Relaxed point defects in MgAl2N2 (R-3m)

Each is one defect in a periodic cell, named by the atoms that it adds and removes. Nearby atoms may have rearranged, and its site needn't be the most stable one. Unless it was free, the lattice is the bulk crystal's, which may come from another functional.

One interstitial H atom (Al14HMg7N14), relaxed in r2SCAN with the lattice free:
36
Lattice="-7.5217 -2.6056 0 6.0174 -5.2112 0 -18.0521 3.4741 7.2499" pbc="T T T"
Mg 0.028 -5.217 0.011
Mg -2.947 -5.238 0.055
Mg -4.484 -2.571 0.055
Mg 1.497 -2.63 0.055
N -7.489 -4.352 1.406
N -1.477 -4.352 1.412
N -4.485 -4.348 1.417
N 1.529 -4.345 1.412
N -8.998 -1.736 1.406
N -5.986 -1.741 1.412
N -2.987 -1.745 1.406
Al -8.998 -3.479 2.051
Al -7.499 -6.099 2.326
Al -5.977 -3.472 2.325
Al -2.981 -3.495 2.325
Al -10.516 -0.866 2.325
Al -7.479 -0.871 2.326
Al -4.495 -0.862 2.326
H -8.998 -3.479 3.636
Al -15.016 -3.464 4.946
Al -12.02 -3.487 4.946
Al -16.535 -0.877 4.945
Al -13.498 -0.881 4.946
Al -10.498 -0.859 4.945
Al -11.997 1.72 4.945
Al -15.016 1.732 5.221
N -16.52 -2.607 5.859
N -13.512 -2.611 5.854
N -10.508 -2.607 5.866
N -21.028 -0.003 5.866
N -18.028 -0.007 5.859
N -15.017 -0.011 5.866
N -12.004 -0.008 5.859
Mg -19.494 -4.329 7.217
Mg -15.05 -1.721 7.217
Mg -19.53 0.823 7.217
